Relaxed surfaces of Ag8MgAl7O16 (R-3m)

Miller indices refer to the conventional cell with roughly a = 5.8 Å, c = 36.4 Å. A slab's termination, or an adsorbate's site, needn't be the most stable one. Unless it was free, the lattice is the bulk crystal's, which may come from another functional.

A (01-12) slab (16 Ag, 14 Al, 2 Mg and 32 O atoms), relaxed in RPBE with the first 32 atoms held:
64
Lattice="5.951 0 0 0 12.8306 0 0 0 23.0321" pbc="T T F"
O 1.405 12.638 9.644
O 4.546 12.638 9.644
O 1.489 6.19 9.684
O 4.462 6.19 9.684
Ag 1.476 1.81 10.243
Ag 4.475 1.81 10.243
Al 0 5.035 10.255
Al 2.976 5.035 10.255
Ag 1.476 8.261 10.267
Ag 4.475 8.261 10.267
Al 0 11.45 10.255
Mg 2.976 11.45 10.255
O 1.489 3.881 10.826
O 4.462 3.881 10.826
O 1.405 10.263 10.867
O 4.546 10.263 10.867
O 0 5.499 12.168
O 2.976 5.493 12.166
O 0 11.953 12.178
O 2.976 11.909 12.265
Ag 0 1.14 12.739
Ag 2.976 1.114 12.746
Al 1.488 4.345 12.738
Al 4.463 4.345 12.738
Ag 2.976 7.55 12.737
Ag 0 7.576 12.73
Al 1.488 10.76 12.738
Al 4.463 10.76 12.738
O 0 9.612 13.211
O 0 3.197 13.31
O 2.976 3.191 13.308
O 2.976 9.568 13.298
O 0 0.393 7.13
O 0 6.827 7.226
O 2.976 6.831 7.224
O 2.976 0.52 7.27
Ag 2.976 8.957 7.521
Ag 0 2.49 7.59
Ag 0 8.934 7.624
Ag 2.976 2.554 7.671
Al 1.488 12.317 7.828
Al 4.463 12.317 7.828
Al 1.488 5.899 7.865
Al 4.463 5.899 7.865
O 2.976 11.049 7.9
O 0 4.578 8.245
O 0 10.984 8.2
O 2.976 4.602 8.258
O 1.486 4.794 14.748
O 4.465 4.794 14.748
O 1.574 11.216 14.756
O 4.377 11.216 14.756
Al 0 3.481 15.132
Al 2.976 3.477 15.128
Al 2.976 9.887 15.129
Mg 0 9.906 15.244
Ag 1.514 0.423 15.342
Ag 4.437 0.423 15.342
Ag 1.528 6.865 15.365
Ag 4.423 6.865 15.365
O 1.487 2.539 15.756
O 4.465 2.539 15.756
O 1.608 8.873 15.829
O 4.343 8.873 15.829

A (01-12) slab (16 Ag, 14 Al, 2 Mg and 32 O atoms), relaxed in RPBE with the first 32 atoms held:
64
Lattice="5.951 0 0 0 12.8306 0 0 0 23.0321" pbc="T T F"
O 0 0.393 5.88
O 2.976 0.52 6.02
O 0 6.827 5.976
O 2.976 6.831 5.974
Ag 0 2.49 6.34
Ag 2.976 8.957 6.271
Ag 2.976 2.554 6.421
Ag 0 8.934 6.374
Al 1.488 5.899 6.615
Al 4.463 5.899 6.615
Al 1.488 12.317 6.578
Al 4.463 12.317 6.578
O 2.976 11.049 6.65
O 0 10.984 6.95
O 0 4.578 6.995
O 2.976 4.602 7.008
O 1.489 6.19 8.434
O 4.462 6.19 8.434
O 1.405 12.638 8.394
O 4.546 12.638 8.394
Ag 1.476 1.81 8.993
Ag 4.475 1.81 8.993
Al 0 5.035 9.005
Al 2.976 5.035 9.005
Ag 1.476 8.261 9.017
Ag 4.475 8.261 9.017
Al 0 11.45 9.005
Mg 2.976 11.45 9.005
O 1.489 3.881 9.576
O 4.462 3.881 9.576
O 1.405 10.263 9.617
O 4.546 10.263 9.617
O 0 5.507 10.914
O 2.976 5.491 10.908
O 0 11.926 10.961
O 2.976 11.876 11.069
Ag 0 1.106 11.503
Ag 2.976 1.08 11.502
Al 1.486 4.361 11.457
Al 4.465 4.361 11.457
Ag 2.976 7.52 11.503
Ag 0 7.564 11.527
Al 1.478 10.741 11.512
Al 4.473 10.741 11.512
O 0 3.192 11.943
O 2.976 3.182 11.939
O 0 9.612 11.972
O 2.976 9.555 11.989
O 1.487 4.749 13.438
O 4.464 4.749 13.438
O 1.576 11.163 13.522
O 4.375 11.163 13.522
Al 0 3.432 13.785
Al 2.976 3.426 13.78
Al 2.976 9.833 13.852
Mg 0 9.86 14.007
Ag 1.516 0.37 14.071
Ag 4.435 0.37 14.071
Ag 1.528 6.809 14.097
Ag 4.423 6.809 14.097
O 1.486 2.49 14.409
O 4.465 2.49 14.409
O 1.611 8.815 14.553
O 4.34 8.815 14.553

A (01-12) slab (16 Ag, 14 Al, 2 Mg and 32 O atoms), relaxed in RPBE with the first 32 atoms held:
64
Lattice="5.951 0 0 0 12.8306 0 0 0 23.0321" pbc="T T F"
O 1.487 2.539 6.026
O 4.465 2.539 6.026
O 1.608 8.873 5.953
O 4.343 8.873 5.953
Ag 1.514 0.423 6.44
Ag 4.437 0.423 6.44
Ag 1.528 6.865 6.417
Ag 4.423 6.865 6.417
Mg 0 9.906 6.538
Al 0 3.481 6.65
Al 2.976 3.477 6.654
Al 2.976 9.887 6.653
O 1.486 4.794 7.035
O 4.465 4.794 7.035
O 1.574 11.216 7.026
O 4.377 11.216 7.026
O 0 3.197 8.472
O 2.976 3.191 8.475
O 2.976 9.568 8.484
O 0 9.612 8.571
Ag 0 1.14 9.043
Ag 2.976 1.114 9.036
Al 1.488 4.345 9.044
Al 4.463 4.345 9.044
Ag 2.976 7.55 9.045
Al 1.488 10.76 9.044
Al 4.463 10.76 9.044
Ag 0 7.576 9.052
O 2.976 11.909 9.517
O 0 5.499 9.614
O 2.976 5.493 9.617
O 0 11.953 9.604
O 1.489 3.874 10.947
O 4.462 3.874 10.947
O 1.408 10.287 10.948
O 4.543 10.287 10.948
Al 0 5.008 11.498
Al 2.976 5.014 11.495
Ag 1.479 8.29 11.536
Ag 4.472 8.29 11.536
Al 0 11.444 11.538
Ag 1.478 1.828 11.568
Ag 4.473 1.828 11.568
Mg 2.976 11.449 11.553
O 1.487 6.189 11.988
O 4.464 6.189 11.988
O 1.399 12.63 12.134
O 4.552 12.63 12.134
O 0 4.601 13.476
O 2.976 4.627 13.469
O 0 11.008 13.612
Al 1.488 5.929 13.825
Al 4.463 5.929 13.825
O 2.976 11.078 13.895
Al 1.486 12.342 13.956
Al 4.465 12.342 13.956
Ag 2.976 2.585 14.102
Ag 0 8.96 14.149
Ag 0 2.52 14.179
Ag 2.976 8.988 14.233
O 2.976 0.55 14.504
O 0 6.85 14.471
O 2.976 6.863 14.463
O 0 0.427 14.648

A (01-12) slab with O added as an adsorbate (32 Ag, 28 Al, 4 Mg and 65 O atoms), relaxed in RPBE with the first 64 atoms held:
129
Lattice="11.9021 0 0 0 12.8306 0 0 0 23.0321" pbc="T T F"
O 0 0.393 5.88
O 5.951 0.393 5.88
O 2.976 0.52 6.02
O 8.927 0.52 6.02
O 0 6.827 5.976
O 2.976 6.831 5.974
O 5.951 6.827 5.976
O 8.927 6.831 5.974
Ag 0 2.49 6.34
Ag 5.951 2.49 6.34
Ag 2.976 8.957 6.271
Ag 8.927 8.957 6.271
Ag 2.976 2.554 6.421
Ag 8.927 2.554 6.421
Ag 0 8.934 6.374
Ag 5.951 8.934 6.374
Al 1.488 5.899 6.615
Al 4.463 5.899 6.615
Al 7.439 5.899 6.615
Al 10.414 5.899 6.615
Al 1.488 12.317 6.578
Al 4.463 12.317 6.578
Al 7.439 12.317 6.578
Al 10.414 12.317 6.578
O 2.976 11.049 6.65
O 8.927 11.049 6.65
O 0 10.984 6.95
O 5.951 10.984 6.95
O 0 4.578 6.995
O 2.976 4.602 7.008
O 5.951 4.578 6.995
O 8.927 4.602 7.008
O 1.489 6.19 8.434
O 4.462 6.19 8.434
O 7.44 6.19 8.434
O 10.413 6.19 8.434
O 1.405 12.638 8.394
O 4.546 12.638 8.394
O 7.356 12.638 8.394
O 10.497 12.638 8.394
Ag 1.476 1.81 8.993
Ag 4.475 1.81 8.993
Ag 7.427 1.81 8.993
Ag 10.426 1.81 8.993
Al 0 5.035 9.005
Al 2.976 5.035 9.005
Al 5.951 5.035 9.005
Al 8.927 5.035 9.005
Ag 1.476 8.261 9.017
Ag 4.475 8.261 9.017
Ag 7.427 8.261 9.017
Ag 10.426 8.261 9.017
Al 0 11.45 9.005
Mg 2.976 11.45 9.005
Al 5.951 11.45 9.005
Mg 8.927 11.45 9.005
O 1.489 3.881 9.576
O 4.462 3.881 9.576
O 7.44 3.881 9.576
O 10.413 3.881 9.576
O 1.405 10.263 9.617
O 4.546 10.263 9.617
O 7.356 10.263 9.617
O 10.497 10.263 9.617
O 0 5.513 10.91
O 2.979 5.5 10.909
O 5.951 5.512 10.915
O 8.927 5.496 10.906
O 5.952 11.923 10.956
O 11.898 11.936 10.951
O 2.965 11.872 11.059
O 8.927 11.884 11.06
Al 4.467 4.361 11.446
Ag 2.97 1.078 11.503
Ag 5.955 1.104 11.501
Ag 8.929 1.088 11.503
Ag 11.9 1.118 11.504
Al 1.488 4.373 11.457
Al 7.439 4.368 11.456
Al 10.417 4.369 11.456
Ag 2.99 7.526 11.55
Ag 8.925 7.525 11.504
Ag 0.005 7.569 11.528
Al 7.433 10.748 11.506
Al 1.463 10.757 11.496
Al 4.471 10.753 11.509
Al 10.423 10.752 11.513
Ag 5.945 7.566 11.558
O 2.972 3.181 11.939
O 5.959 3.189 11.94
O 8.928 3.194 11.947
O 0.003 3.206 11.953
O 0.007 9.622 11.975
O 5.934 9.617 12.018
O 8.921 9.564 11.99
O 2.996 9.568 12.051
O 4.471 4.728 13.402
O 1.498 4.776 13.429
O 7.434 4.767 13.437
O 10.417 4.768 13.441
O 1.53 11.241 13.521
O 4.367 11.211 13.471
O 7.553 11.21 13.512
O 10.329 11.172 13.515
Al 2.975 3.433 13.777
Al 5.957 3.43 13.78
Al 8.931 3.446 13.786
Al 11.899 3.46 13.792
Al 8.93 9.844 13.85
Al 2.899 10.028 13.872
Mg 11.901 9.862 14.007
Mg 6.002 10.018 14.026
Ag 1.49 0.439 14.093
Ag 4.441 0.408 14.088
Ag 7.481 0.41 14.078
Ag 10.387 0.386 14.07
Ag 1.567 6.839 14.085
Ag 7.459 6.832 14.102
Ag 10.374 6.824 14.096
O 1.483 2.539 14.439
O 4.466 2.512 14.432
O 7.443 2.517 14.425
O 10.418 2.509 14.416
Ag 4.462 6.556 14.454
O 7.53 8.849 14.535
O 1.664 8.853 14.522
O 10.287 8.827 14.56
O 4.33 9.385 15.054
O 4.324 8.153 15.731

A (01-12) slab with O added as an adsorbate (32 Ag, 28 Al, 4 Mg and 65 O atoms), relaxed in RPBE with the first 64 atoms held:
129
Lattice="11.9021 0 0 0 12.8306 0 0 0 23.0321" pbc="T T F"
O 0 0.393 5.88
O 5.951 0.393 5.88
O 2.976 0.52 6.02
O 8.927 0.52 6.02
O 0 6.827 5.976
O 2.976 6.831 5.974
O 5.951 6.827 5.976
O 8.927 6.831 5.974
Ag 0 2.49 6.34
Ag 5.951 2.49 6.34
Ag 2.976 8.957 6.271
Ag 8.927 8.957 6.271
Ag 2.976 2.554 6.421
Ag 8.927 2.554 6.421
Ag 0 8.934 6.374
Ag 5.951 8.934 6.374
Al 1.488 5.899 6.615
Al 4.463 5.899 6.615
Al 7.439 5.899 6.615
Al 10.414 5.899 6.615
Al 1.488 12.317 6.578
Al 4.463 12.317 6.578
Al 7.439 12.317 6.578
Al 10.414 12.317 6.578
O 2.976 11.049 6.65
O 8.927 11.049 6.65
O 0 10.984 6.95
O 5.951 10.984 6.95
O 0 4.578 6.995
O 2.976 4.602 7.008
O 5.951 4.578 6.995
O 8.927 4.602 7.008
O 1.489 6.19 8.434
O 4.462 6.19 8.434
O 7.44 6.19 8.434
O 10.413 6.19 8.434
O 1.405 12.638 8.394
O 4.546 12.638 8.394
O 7.356 12.638 8.394
O 10.497 12.638 8.394
Ag 1.476 1.81 8.993
Ag 4.475 1.81 8.993
Ag 7.427 1.81 8.993
Ag 10.426 1.81 8.993
Al 0 5.035 9.005
Al 2.976 5.035 9.005
Al 5.951 5.035 9.005
Al 8.927 5.035 9.005
Ag 1.476 8.261 9.017
Ag 4.475 8.261 9.017
Ag 7.427 8.261 9.017
Ag 10.426 8.261 9.017
Al 0 11.45 9.005
Mg 2.976 11.45 9.005
Al 5.951 11.45 9.005
Mg 8.927 11.45 9.005
O 1.489 3.881 9.576
O 4.462 3.881 9.576
O 7.44 3.881 9.576
O 10.413 3.881 9.576
O 1.405 10.263 9.617
O 4.546 10.263 9.617
O 7.356 10.263 9.617
O 10.497 10.263 9.617
O 2.978 5.503 10.907
O 5.95 5.51 10.915
O 8.926 5.495 10.906
O 11.901 5.514 10.909
O 5.951 11.921 10.964
O 11.9 11.934 10.951
O 2.971 11.874 11.074
O 8.928 11.883 11.057
Ag 2.973 1.081 11.515
Ag 5.95 1.107 11.508
Ag 8.927 1.088 11.501
Ag 11.9 1.116 11.505
Al 1.488 4.367 11.451
Al 4.463 4.367 11.455
Al 7.437 4.365 11.456
Al 10.415 4.368 11.455
Ag 2.991 7.539 11.536
Ag 8.929 7.524 11.5
Ag -0.001 7.575 11.516
Ag 5.952 7.558 11.545
Al 4.476 10.742 11.512
Al 7.438 10.75 11.505
Al 1.464 10.757 11.484
Al 10.422 10.757 11.511
O 2.974 3.186 11.944
O 5.95 3.197 11.948
O 8.926 3.193 11.946
O 0 3.202 11.95
O 0.014 9.625 11.978
O 5.946 9.605 11.998
O 8.931 9.561 11.989
O 2.986 9.581 12.065
O 1.489 4.766 13.413
O 4.457 4.757 13.434
O 7.434 4.763 13.436
O 10.417 4.767 13.44
O 4.394 11.145 13.507
O 7.552 11.198 13.505
O 10.326 11.18 13.506
O 1.505 11.259 13.545
Al 2.981 3.445 13.783
Al 5.95 3.44 13.788
Al 8.925 3.443 13.785
Al 11.894 3.458 13.79
Al 8.941 9.846 13.849
Al 2.873 10.095 13.881
Ag 1.518 6.806 13.993
Mg 11.889 9.883 14.002
Mg 6.018 9.968 14.001
Ag 4.452 0.381 14.109
Ag 7.476 0.403 14.076
Ag 10.383 0.391 14.068
Ag 1.483 0.459 14.122
Ag 7.485 6.82 14.087
Ag 10.384 6.827 14.1
Ag 4.459 6.783 14.248
O 4.465 2.506 14.421
O 7.438 2.514 14.424
O 10.413 2.51 14.417
O 1.483 2.557 14.453
O 1.665 8.783 14.453
O 7.563 8.828 14.542
O 10.302 8.835 14.57
O 4.719 8.765 15.136
O 3.632 9.533 15.581

A (01-12) slab with O added as an adsorbate (32 Ag, 28 Al, 4 Mg and 65 O atoms), relaxed in RPBE with the first 64 atoms held:
129
Lattice="11.9021 0 0 0 12.8306 0 0 0 23.0321" pbc="T T F"
O 0 0.393 5.88
O 5.951 0.393 5.88
O 2.976 0.52 6.02
O 8.927 0.52 6.02
O 0 6.827 5.976
O 2.976 6.831 5.974
O 5.951 6.827 5.976
O 8.927 6.831 5.974
Ag 0 2.49 6.34
Ag 5.951 2.49 6.34
Ag 2.976 8.957 6.271
Ag 8.927 8.957 6.271
Ag 2.976 2.554 6.421
Ag 8.927 2.554 6.421
Ag 0 8.934 6.374
Ag 5.951 8.934 6.374
Al 1.488 5.899 6.615
Al 4.463 5.899 6.615
Al 7.439 5.899 6.615
Al 10.414 5.899 6.615
Al 1.488 12.317 6.578
Al 4.463 12.317 6.578
Al 7.439 12.317 6.578
Al 10.414 12.317 6.578
O 2.976 11.049 6.65
O 8.927 11.049 6.65
O 0 10.984 6.95
O 5.951 10.984 6.95
O 0 4.578 6.995
O 2.976 4.602 7.008
O 5.951 4.578 6.995
O 8.927 4.602 7.008
O 1.489 6.19 8.434
O 4.462 6.19 8.434
O 7.44 6.19 8.434
O 10.413 6.19 8.434
O 1.405 12.638 8.394
O 4.546 12.638 8.394
O 7.356 12.638 8.394
O 10.497 12.638 8.394
Ag 1.476 1.81 8.993
Ag 4.475 1.81 8.993
Ag 7.427 1.81 8.993
Ag 10.426 1.81 8.993
Al 0 5.035 9.005
Al 2.976 5.035 9.005
Al 5.951 5.035 9.005
Al 8.927 5.035 9.005
Ag 1.476 8.261 9.017
Ag 4.475 8.261 9.017
Ag 7.427 8.261 9.017
Ag 10.426 8.261 9.017
Al 0 11.45 9.005
Mg 2.976 11.45 9.005
Al 5.951 11.45 9.005
Mg 8.927 11.45 9.005
O 1.489 3.881 9.576
O 4.462 3.881 9.576
O 7.44 3.881 9.576
O 10.413 3.881 9.576
O 1.405 10.263 9.617
O 4.546 10.263 9.617
O 7.356 10.263 9.617
O 10.497 10.263 9.617
O 0 5.524 10.921
O 2.969 5.522 10.903
O 5.951 5.536 10.893
O 8.933 5.522 10.903
O 5.951 11.968 10.912
O 0 11.897 10.987
O 2.926 11.871 11.099
O 8.976 11.871 11.099
Al 1.488 4.369 11.446
Al 10.414 4.369 11.446
Al 1.464 10.687 11.407
Al 10.438 10.687 11.407
Ag 2.954 1.095 11.536
Ag 8.948 1.095 11.536
Ag 5.951 1.165 11.498
Al 4.464 4.404 11.459
Al 7.438 4.404 11.459
Ag 5.951 7.583 11.526
Al 4.501 10.815 11.493
Al 7.401 10.815 11.493
Ag 0 1.085 11.556
Ag 2.945 7.556 11.594
Ag 8.957 7.556 11.594
Ag 0 7.591 11.671
O 0 3.18 11.93
O 2.995 3.202 11.945
O 8.907 3.202 11.945
O 5.951 3.25 11.975
O 5.951 9.639 11.996
O 2.878 9.636 12.142
O 9.024 9.636 12.142
O 0 9.733 12.211
O 1.489 4.719 13.403
O 10.413 4.719 13.403
O 4.456 4.852 13.421
O 7.446 4.852 13.421
O 4.484 11.341 13.419
O 7.418 11.341 13.419
Al 0 3.392 13.768
Al 2.971 3.47 13.781
Al 8.931 3.47 13.781
Al 5.951 3.567 13.805
Al 3.174 10.186 13.9
Al 8.728 10.186 13.9
Mg 5.951 9.891 14.03
Ag 4.477 0.537 14.085
Ag 7.425 0.537 14.085
Ag 4.385 6.928 14.124
Ag 7.517 6.928 14.124
Ag 1.479 6.663 14.271
Ag 10.423 6.663 14.271
Mg 0 9.987 14.306
O 1.68 11.052 14.29
O 10.222 11.052 14.29
Ag 1.55 0.357 14.406
Ag 10.352 0.357 14.406
O 1.494 2.496 14.418
O 10.408 2.496 14.418
O 4.473 2.629 14.471
O 7.429 2.629 14.471
O 4.232 8.979 14.662
O 7.67 8.979 14.662
O 1.155 8.453 15.404
O 10.747 8.453 15.404
O 0 8.228 16.226

A (01-12) slab (32 Ag, 28 Al, 4 Mg and 64 O atoms), relaxed in RPBE with the first 64 atoms held:
128
Lattice="11.9021 0 0 0 12.8306 0 0 0 23.0321" pbc="T T F"
O 0 0.393 5.88
O 5.951 0.393 5.88
O 2.976 0.52 6.02
O 8.927 0.52 6.02
O 0 6.827 5.976
O 2.976 6.831 5.974
O 5.951 6.827 5.976
O 8.927 6.831 5.974
Ag 0 2.49 6.34
Ag 5.951 2.49 6.34
Ag 2.976 8.957 6.271
Ag 8.927 8.957 6.271
Ag 2.976 2.554 6.421
Ag 8.927 2.554 6.421
Ag 0 8.934 6.374
Ag 5.951 8.934 6.374
Al 1.488 5.899 6.615
Al 4.463 5.899 6.615
Al 7.439 5.899 6.615
Al 10.414 5.899 6.615
Al 1.488 12.317 6.578
Al 4.463 12.317 6.578
Al 7.439 12.317 6.578
Al 10.414 12.317 6.578
O 2.976 11.049 6.65
O 8.927 11.049 6.65
O 0 10.984 6.95
O 5.951 10.984 6.95
O 0 4.578 6.995
O 2.976 4.602 7.008
O 5.951 4.578 6.995
O 8.927 4.602 7.008
O 1.489 6.19 8.434
O 4.462 6.19 8.434
O 7.44 6.19 8.434
O 10.413 6.19 8.434
O 1.405 12.638 8.394
O 4.546 12.638 8.394
O 7.356 12.638 8.394
O 10.497 12.638 8.394
Ag 1.476 1.81 8.993
Ag 4.475 1.81 8.993
Ag 7.427 1.81 8.993
Ag 10.426 1.81 8.993
Al 0 5.035 9.005
Al 2.976 5.035 9.005
Al 5.951 5.035 9.005
Al 8.927 5.035 9.005
Ag 1.476 8.261 9.017
Ag 4.475 8.261 9.017
Ag 7.427 8.261 9.017
Ag 10.426 8.261 9.017
Al 0 11.45 9.005
Mg 2.976 11.45 9.005
Al 5.951 11.45 9.005
Mg 8.927 11.45 9.005
O 1.489 3.881 9.576
O 4.462 3.881 9.576
O 7.44 3.881 9.576
O 10.413 3.881 9.576
O 1.405 10.263 9.617
O 4.546 10.263 9.617
O 7.356 10.263 9.617
O 10.497 10.263 9.617
O 0 5.507 10.914
O 2.975 5.491 10.908
O 5.951 5.507 10.914
O 8.926 5.492 10.909
O 0 11.927 10.961
O 5.951 11.926 10.961
O 2.976 11.876 11.068
O 8.927 11.876 11.068
Ag 0 1.106 11.503
Ag 2.976 1.079 11.503
Ag 5.951 1.106 11.504
Ag 8.927 1.08 11.502
Al 1.486 4.361 11.457
Al 4.465 4.36 11.456
Al 7.437 4.361 11.457
Al 10.416 4.361 11.458
Ag 2.975 7.52 11.502
Ag 8.927 7.52 11.503
Ag 0 7.564 11.527
Ag 5.952 7.564 11.526
Al 1.478 10.742 11.513
Al 4.473 10.741 11.512
Al 7.429 10.741 11.513
Al 10.424 10.742 11.512
O 0 3.192 11.944
O 2.975 3.183 11.94
O 5.951 3.192 11.944
O 8.926 3.183 11.94
O 0 9.611 11.972
O 2.975 9.556 11.987
O 5.951 9.612 11.972
O 8.927 9.555 11.988
O 1.487 4.749 13.439
O 4.464 4.747 13.442
O 7.437 4.749 13.439
O 10.415 4.749 13.439
O 1.577 11.164 13.521
O 4.374 11.162 13.524
O 7.528 11.163 13.522
O 10.326 11.163 13.521
Al 0 3.431 13.786
Al 2.976 3.425 13.782
Al 5.95 3.43 13.787
Al 8.926 3.426 13.781
Al 2.976 9.833 13.851
Al 8.927 9.833 13.852
Mg 0.002 9.861 14.007
Mg 5.952 9.859 14.007
Ag 1.517 0.372 14.07
Ag 4.434 0.37 14.07
Ag 7.467 0.371 14.07
Ag 10.386 0.371 14.07
Ag 1.529 6.81 14.097
Ag 4.424 6.808 14.089
Ag 7.478 6.809 14.096
Ag 10.376 6.81 14.096
O 1.486 2.491 14.411
O 4.464 2.487 14.411
O 7.437 2.49 14.411
O 10.416 2.49 14.41
O 4.341 8.811 14.547
O 1.612 8.816 14.553
O 7.563 8.815 14.553
O 10.293 8.816 14.551

A (01-12) slab with O2H added as an adsorbate (32 Ag, 28 Al, 1 H, 4 Mg and 66 O atoms), relaxed in RPBE with the first 64 atoms held:
131
Lattice="11.9021 0 0 0 12.8306 0 0 0 23.0321" pbc="T T F"
O 0 0.393 5.88
O 5.951 0.393 5.88
O 2.976 0.52 6.02
O 8.927 0.52 6.02
O 0 6.827 5.976
O 2.976 6.831 5.974
O 5.951 6.827 5.976
O 8.927 6.831 5.974
Ag 0 2.49 6.34
Ag 5.951 2.49 6.34
Ag 2.976 8.957 6.271
Ag 8.927 8.957 6.271
Ag 2.976 2.554 6.421
Ag 8.927 2.554 6.421
Ag 0 8.934 6.374
Ag 5.951 8.934 6.374
Al 1.488 5.899 6.615
Al 4.463 5.899 6.615
Al 7.439 5.899 6.615
Al 10.414 5.899 6.615
Al 1.488 12.317 6.578
Al 4.463 12.317 6.578
Al 7.439 12.317 6.578
Al 10.414 12.317 6.578
O 2.976 11.049 6.65
O 8.927 11.049 6.65
O 0 10.984 6.95
O 5.951 10.984 6.95
O 0 4.578 6.995
O 2.976 4.602 7.008
O 5.951 4.578 6.995
O 8.927 4.602 7.008
O 1.489 6.19 8.434
O 4.462 6.19 8.434
O 7.44 6.19 8.434
O 10.413 6.19 8.434
O 1.405 12.638 8.394
O 4.546 12.638 8.394
O 7.356 12.638 8.394
O 10.497 12.638 8.394
Ag 1.476 1.81 8.993
Ag 4.475 1.81 8.993
Ag 7.427 1.81 8.993
Ag 10.426 1.81 8.993
Al 0 5.035 9.005
Al 2.976 5.035 9.005
Al 5.951 5.035 9.005
Al 8.927 5.035 9.005
Ag 1.476 8.261 9.017
Ag 4.475 8.261 9.017
Ag 7.427 8.261 9.017
Ag 10.426 8.261 9.017
Al 0 11.45 9.005
Mg 2.976 11.45 9.005
Al 5.951 11.45 9.005
Mg 8.927 11.45 9.005
O 1.489 3.881 9.576
O 4.462 3.881 9.576
O 7.44 3.881 9.576
O 10.413 3.881 9.576
O 1.405 10.263 9.617
O 4.546 10.263 9.617
O 7.356 10.263 9.617
O 10.497 10.263 9.617
O 2.973 5.499 10.905
O 5.951 5.517 10.909
O 8.925 5.497 10.904
O 11.9 5.511 10.91
O 0.003 11.922 10.965
O 5.956 11.936 10.951
O 2.975 11.871 11.069
O 8.928 11.884 11.06
Al 1.483 4.358 11.449
Ag 2.976 1.083 11.51
Ag 5.953 1.121 11.503
Ag 8.925 1.09 11.501
Ag 11.9 1.106 11.506
Al 4.465 4.374 11.458
Al 7.436 4.37 11.456
Al 10.411 4.368 11.455
Ag 2.975 7.522 11.517
Ag 8.922 7.527 11.503
Ag 5.947 7.57 11.539
Ag 11.893 7.567 11.526
Al 1.477 10.745 11.499
Al 4.491 10.765 11.495
Al 7.434 10.753 11.515
Al 10.421 10.753 11.513
O 2.981 3.189 11.945
O 8.922 3.194 11.945
O 11.893 3.192 11.94
O 5.949 3.209 11.952
O 0.02 9.614 12.01
O 2.961 9.557 12.031
O 5.943 9.621 11.982
O 8.933 9.565 11.999
O 1.477 4.746 13.404
O 4.46 4.795 13.424
O 7.435 4.771 13.438
O 10.413 4.768 13.433
O 4.411 11.235 13.497
O 7.53 11.184 13.516
O 10.317 11.203 13.508
O 1.59 11.17 13.552
Al 8.923 3.449 13.784
Al 11.894 3.442 13.78
Al 2.975 3.454 13.784
Al 5.956 3.469 13.791
Al 3.043 9.986 13.834
Al 8.926 9.849 13.861
Mg 5.957 9.889 14.014
Mg 11.864 9.963 14.019
Ag 1.513 0.401 14.107
Ag 4.457 0.441 14.079
Ag 7.469 0.396 14.067
Ag 10.379 0.407 14.072
Ag 1.437 6.784 14.063
Ag 7.471 6.832 14.098
Ag 10.362 6.837 14.099
Ag 4.427 6.868 14.107
O 1.484 2.521 14.421
O 4.467 2.549 14.432
O 7.436 2.516 14.417
O 10.411 2.517 14.422
O 7.558 8.84 14.564
O 4.298 8.896 14.595
O 10.31 8.856 14.577
O 1.6 8.892 14.774
H 1.874 8.743 15.694
O 3.248 6.169 16.249
O 3.13 6.942 17.236
